Relaxed surfaces of Ca2Pt7AlP3 (I-4m2)

Miller indices refer to the conventional cell with roughly a = 4.0 Å, c = 27.0 Å. A slab's termination, or an adsorbate's site, needn't be the most stable one. Unless it was free, the lattice is the bulk crystal's, which may come from another functional.

A (116) slab with H added as an adsorbate (Al3Ca6HP9Pt21), relaxed in RPBE with the first 22 atoms held:
40
Lattice="5.7527 0 0 0 16.1467 0 0 0 21.1945" pbc="T T F"
P 0.053 2.766 6.301
Pt 5.489 8.559 6.501
Pt 1.435 0.946 6.826
Ca 2.893 3.859 6.846
Pt 4.368 1.01 6.871
P 4.36 6.585 6.883
Ca 2.766 9.474 6.896
Pt 2.923 14.683 6.907
Al 0.002 14.634 7.048
Pt 4.26 12.349 7.149
Pt 1.52 12.392 7.159
Pt 0.041 4.808 7.412
P 0.01 10.572 7.502
P 2.876 1.27 8.691
Pt 2.876 6.77 8.765
Pt 1.438 15.528 9.198
Pt 4.314 15.482 9.169
Ca 0 2.295 9.339
P 1.438 4.999 9.347
Pt 0 13.072 9.347
Al 2.876 13.072 9.347
Ca 0 7.703 9.355
Pt 4.308 10.627 9.428
Pt 1.415 10.603 9.462
Pt 2.889 3.211 10.041
P 2.861 8.733 9.978
P 0.014 15.612 11.176
Pt 0.045 5.197 11.285
Al 5.725 11.475 11.598
Pt 1.484 13.744 11.573
Pt 4.286 13.8 11.579
Pt 2.941 11.453 11.687
Ca 2.777 0.553 11.793
Pt 4.355 8.996 11.796
P 4.384 3.423 11.864
Ca 2.889 6.15 11.853
Pt 1.426 9.065 11.855
Pt 5.513 1.455 12.22
P 0.041 7.246 12.387
H 2.87 14.075 12.67

A (116) slab with H added as an adsorbate (Al3Ca6HP9Pt21), relaxed in RPBE with the first 22 atoms held:
40
Lattice="5.7527 0 0 0 16.1467 0 0 0 21.1945" pbc="T T F"
P 0.053 2.766 6.301
Pt 5.489 8.559 6.501
Pt 1.435 0.946 6.826
Ca 2.893 3.859 6.846
Pt 4.368 1.01 6.871
P 4.36 6.585 6.883
Ca 2.766 9.474 6.896
Pt 2.923 14.683 6.907
Al 0.002 14.634 7.048
Pt 4.26 12.349 7.149
Pt 1.52 12.392 7.159
Pt 0.041 4.808 7.412
P 0.01 10.572 7.502
P 2.876 1.27 8.691
Pt 2.876 6.77 8.765
Pt 1.438 15.528 9.198
Pt 4.314 15.482 9.169
Ca 0 2.295 9.339
P 1.438 4.999 9.347
Pt 0 13.072 9.347
Al 2.876 13.072 9.347
Ca 0 7.703 9.355
Pt 1.416 10.632 9.493
Pt 4.282 10.655 9.461
P 2.854 8.757 9.982
Pt 2.891 3.206 10.052
P 0.014 15.554 11.18
Pt 0.05 5.181 11.293
Pt 1.509 13.73 11.538
Pt 4.253 13.796 11.537
Al 5.702 11.465 11.623
Ca 2.768 0.522 11.803
Ca 2.894 6.146 11.844
Pt 4.348 8.974 11.801
P 4.402 3.394 11.864
Pt 1.41 9.052 11.859
Pt 2.945 11.452 11.895
Pt 5.505 1.403 12.217
P 0.041 7.235 12.385
H 2.929 11.841 13.426

A (116) slab with O added as an adsorbate (Al3Ca6OP9Pt21), relaxed in RPBE with the first 22 atoms held:
40
Lattice="5.7527 0 0 0 16.1467 0 0 0 21.1945" pbc="T T F"
P 0.053 2.766 6.301
Pt 5.489 8.559 6.501
Pt 1.435 0.946 6.826
Ca 2.893 3.859 6.846
Pt 4.368 1.01 6.871
P 4.36 6.585 6.883
Ca 2.766 9.474 6.896
Pt 2.923 14.683 6.907
Al 0.002 14.634 7.048
Pt 4.26 12.349 7.149
Pt 1.52 12.392 7.159
Pt 0.041 4.808 7.412
P 0.01 10.572 7.502
P 2.876 1.27 8.691
Pt 2.876 6.77 8.765
Pt 1.438 15.528 9.198
Pt 4.314 15.482 9.169
Ca 0 2.295 9.339
P 1.438 4.999 9.347
Pt 0 13.072 9.347
Al 2.876 13.072 9.347
Ca 0 7.703 9.355
Pt 4.293 10.632 9.433
Pt 1.39 10.597 9.472
Pt 2.939 3.214 10.035
P 2.848 8.743 9.987
P 5.748 15.615 11.214
Pt 0.092 5.284 11.269
Pt 1.502 13.792 11.532
Pt 4.25 13.817 11.545
Al 5.709 11.525 11.615
Pt 2.894 11.497 11.706
Ca 2.79 0.506 11.829
Pt 4.326 9.042 11.804
Pt 1.389 9.07 11.861
P 4.351 3.553 11.961
Pt 5.515 1.569 12.13
Ca 2.857 6.139 12.193
P 5.727 7.292 12.439
O 3.469 4.146 13.125

A (116) slab with O added as an adsorbate (Al3Ca6OP9Pt21), relaxed in RPBE with the first 22 atoms held:
40
Lattice="5.7527 0 0 0 16.1467 0 0 0 21.1945" pbc="T T F"
P 0.053 2.766 6.301
Pt 5.489 8.559 6.501
Pt 1.435 0.946 6.826
Ca 2.893 3.859 6.846
Pt 4.368 1.01 6.871
P 4.36 6.585 6.883
Ca 2.766 9.474 6.896
Pt 2.923 14.683 6.907
Al 0.002 14.634 7.048
Pt 4.26 12.349 7.149
Pt 1.52 12.392 7.159
Pt 0.041 4.808 7.412
P 0.01 10.572 7.502
P 2.876 1.27 8.691
Pt 2.876 6.77 8.765
Pt 1.438 15.528 9.198
Pt 4.314 15.482 9.169
Ca 0 2.295 9.339
P 1.438 4.999 9.347
Pt 0 13.072 9.347
Al 2.876 13.072 9.347
Ca 0 7.703 9.355
Pt 1.451 10.645 9.432
Pt 4.34 10.603 9.464
Pt 2.872 3.201 10.041
P 2.874 8.732 9.998
Pt 5.659 5.194 11.159
P 0.027 15.562 11.199
Pt 1.514 13.717 11.55
Pt 4.263 13.795 11.543
Al 5.718 11.483 11.614
Pt 2.961 11.436 11.724
Ca 2.774 0.511 11.822
Pt 1.359 9.105 11.785
P 4.35 3.413 11.879
Pt 4.349 8.896 11.873
Pt 5.499 1.431 12.209
Ca 2.722 6.053 12.192
P 0.13 7.177 12.419
O 0.914 6.657 13.675
